Relaxed crystal structures

CuAl3As2Te2 (P-4m2), relaxed in r2SCAN+rVV10:
{"group": "P-4m2", "cell": {"a": 4.106, "c": 11.763}, "sites": [["Cu", "1a", 0, 0, 0], ["Al", "1d", 0, 0, 0.5], ["Al", "2f", 0.5, 0.5, 0.2653], ["As", "2g", 0, 0.5, 0.3824], ["Te", "2g", 0, 0.5, 0.8732]]}
